Relaxed structures: Fm-3m Ag(111) on Pmmn Cu3Ge(001)

6 cells of Ag(111) on 2 of Cu3Ge(001), with [1-21] along [010]; the film is strained by +4.4% and −4.0% in the plane and +0.1% along its normal. The learned potential PET-MAD placed the film on the substrate, for up to three pairs of terminations. DFT then relaxed up to 6 Å on each side of the interface, with the rest of the substrate held and the rest of the film rigid, and the same atoms of each slab alone.

The interface (Ag30Cu36Ge12), relaxed in r2SCAN+rVV10:
78
Lattice="0 5.2182 0 -8.3152 0 0 0 0 38.4" pbc="T T F"
Cu -6.237 1.308 7.635
Cu -2.079 1.308 7.635
Cu -6.237 3.91 7.634
Cu -2.08 3.91 7.634
Ge -4.158 2.611 7.988
Ge -0.001 2.611 7.988
Cu -4.157 0.002 8.149
Cu 0.001 0.002 8.149
Ge -6.237 0 9.777
Ge -2.079 0 9.777
Cu -6.239 2.61 9.785
Cu -2.081 2.61 9.785
Cu -4.16 1.315 10.399
Cu -0.002 1.315 10.399
Cu -4.161 3.904 10.398
Cu -0.004 3.904 10.398
Cu -6.237 1.303 11.947
Cu -2.08 1.303 11.947
Cu -6.238 3.916 11.946
Cu -2.081 3.916 11.946
Ge -4.158 2.609 12.615
Ge 0 2.609 12.615
Cu -4.158 0 12.657
Cu 0 0 12.657
Cu -6.236 2.609 14.143
Cu -2.079 2.609 14.143
Ge -6.236 0 14.185
Ge -2.079 0 14.185
Cu -8.311 1.294 14.9
Cu -4.163 1.295 14.9
Cu -8.311 3.923 14.9
Cu -4.163 3.923 14.9
Cu -6.239 1.32 16.412
Cu -2.082 1.307 16.382
Cu -6.239 3.898 16.412
Cu -2.082 3.912 16.382
Cu -4.149 0.001 17.117
Cu -0.017 0 17.122
Ge -8.309 2.61 17.101
Ge -4.173 2.609 17.105
Cu -2.094 2.609 18.598
Ge -2.08 0.001 18.749
Ge -6.25 5.217 18.652
Cu -6.234 2.609 18.806
Cu -4.146 1.292 19.321
Cu -0.027 1.306 19.318
Cu -4.143 3.928 19.319
Cu -0.03 3.914 19.321
Ag -1.941 2.612 21.228
Ag -6.093 0.004 21.328
Ag -7.463 2.613 21.437
Ag -3.304 0.003 21.498
Ag -0.559 0.005 21.546
Ag -4.73 2.615 21.49
Ag -6.105 1.625 23.776
Ag -3.311 1.659 23.771
Ag -0.569 1.671 23.772
Ag -1.945 4.217 23.786
Ag -7.467 4.252 23.781
Ag -4.724 4.267 23.779
Ag -7.486 0.67 26.119
Ag -4.714 0.67 26.119
Ag -1.942 0.67 26.119
Ag -6.1 3.279 26.119
Ag -3.328 3.279 26.119
Ag -0.557 3.279 26.119
Ag -7.486 2.322 28.458
Ag -4.714 2.322 28.458
Ag -1.942 2.322 28.458
Ag -6.1 4.931 28.458
Ag -3.328 4.931 28.458
Ag -0.556 4.931 28.458
Ag -6.1 1.364 30.812
Ag -3.328 1.364 30.812
Ag -0.557 1.364 30.812
Ag -7.486 3.973 30.812
Ag -4.714 3.973 30.812
Ag -1.943 3.973 30.812

The strained slab of Fm-3m Ag(111) alone (Ag30), relaxed in r2SCAN+rVV10:
30
Lattice="0 5.2182 0 -8.3152 0 0 0 0 22.4" pbc="T T F"
Ag -3.349 0 6.509
Ag -0.577 0 6.51
Ag -7.505 2.608 6.509
Ag -4.734 2.609 6.509
Ag -1.962 2.609 6.508
Ag -6.12 5.217 6.508
Ag -6.117 1.648 8.849
Ag -3.345 1.649 8.849
Ag -0.574 1.65 8.85
Ag -7.504 4.259 8.849
Ag -4.732 4.258 8.849
Ag -1.96 4.258 8.849
Ag -7.502 0.676 11.2
Ag -4.731 0.676 11.2
Ag -1.959 0.676 11.2
Ag -6.116 3.286 11.2
Ag -3.345 3.286 11.2
Ag -0.573 3.286 11.2
Ag -7.502 2.328 13.539
Ag -4.73 2.328 13.539
Ag -1.958 2.328 13.539
Ag -6.116 4.937 13.539
Ag -3.344 4.937 13.539
Ag -0.572 4.937 13.539
Ag -6.116 1.371 15.893
Ag -3.345 1.371 15.893
Ag -0.573 1.371 15.893
Ag -7.502 3.98 15.893
Ag -4.731 3.98 15.893
Ag -1.959 3.98 15.893

The interface (Ag30Cu36Ge12), relaxed in r2SCAN+rVV10:
78
Lattice="0 5.2182 0 -8.3152 0 0 0 0 38.4" pbc="T T F"
Ge -6.237 0.001 7.567
Ge -2.079 0.001 7.567
Cu -6.237 2.61 7.664
Cu -2.079 2.61 7.664
Cu -4.157 1.285 8.248
Cu 0 1.285 8.248
Cu -4.158 3.938 8.25
Cu 0 3.938 8.25
Cu -6.237 1.285 9.799
Cu -2.079 1.285 9.799
Cu -6.237 3.937 9.799
Cu -2.079 3.937 9.799
Cu -4.159 0.004 10.502
Cu -0.002 0.004 10.502
Ge -8.314 2.612 10.459
Ge -4.156 2.612 10.459
Cu -6.236 2.609 11.977
Cu -2.078 2.609 11.977
Ge -6.236 5.217 12.057
Ge -2.078 5.217 12.057
Cu -4.158 1.298 12.731
Cu 0 1.298 12.731
Cu -4.158 3.92 12.731
Cu 0 3.92 12.731
Cu -6.236 1.311 14.209
Cu -2.079 1.311 14.209
Cu -6.236 3.907 14.209
Cu -2.079 3.907 14.209
Ge -4.157 2.608 14.937
Ge 0 2.608 14.937
Cu -4.158 5.217 14.964
Cu 0.001 5.218 14.964
Ge -2.078 0.003 16.535
Cu -6.235 2.613 16.475
Cu -2.078 2.603 16.476
Ge -6.235 5.211 16.538
Cu -4.132 1.293 17.198
Cu -0.023 1.292 17.197
Cu -8.289 3.922 17.198
Cu -4.181 3.922 17.199
Cu -6.233 1.306 18.67
Cu -2.075 3.909 18.672
Cu -2.078 1.31 18.846
Cu -6.236 3.901 18.849
Ge -8.314 2.604 19.326
Ge -4.154 2.607 19.327
Cu -8.313 5.217 19.392
Cu -4.156 5.214 19.393
Ag -6.264 1.196 21.314
Ag -2.106 4.008 21.32
Ag -0.748 1.319 21.544
Ag -4.905 3.892 21.544
Ag -3.469 1.321 21.557
Ag -7.626 3.89 21.555
Ag -7.638 0.343 23.825
Ag -4.889 0.34 23.827
Ag -2.104 0.314 23.837
Ag -6.262 2.897 23.833
Ag -3.479 2.963 23.833
Ag -0.733 2.959 23.833
Ag -7.648 1.969 26.17
Ag -4.877 1.969 26.17
Ag -2.105 1.969 26.17
Ag -6.262 4.578 26.17
Ag -3.491 4.578 26.17
Ag -0.719 4.578 26.17
Ag -6.262 1.012 28.509
Ag -3.49 1.012 28.509
Ag -0.719 1.012 28.509
Ag -7.648 3.62 28.509
Ag -4.876 3.62 28.509
Ag -2.104 3.62 28.509
Ag -7.648 0.054 30.863
Ag -4.877 0.054 30.863
Ag -2.105 0.054 30.863
Ag -6.263 2.663 30.863
Ag -3.491 2.663 30.863
Ag -0.719 2.663 30.863
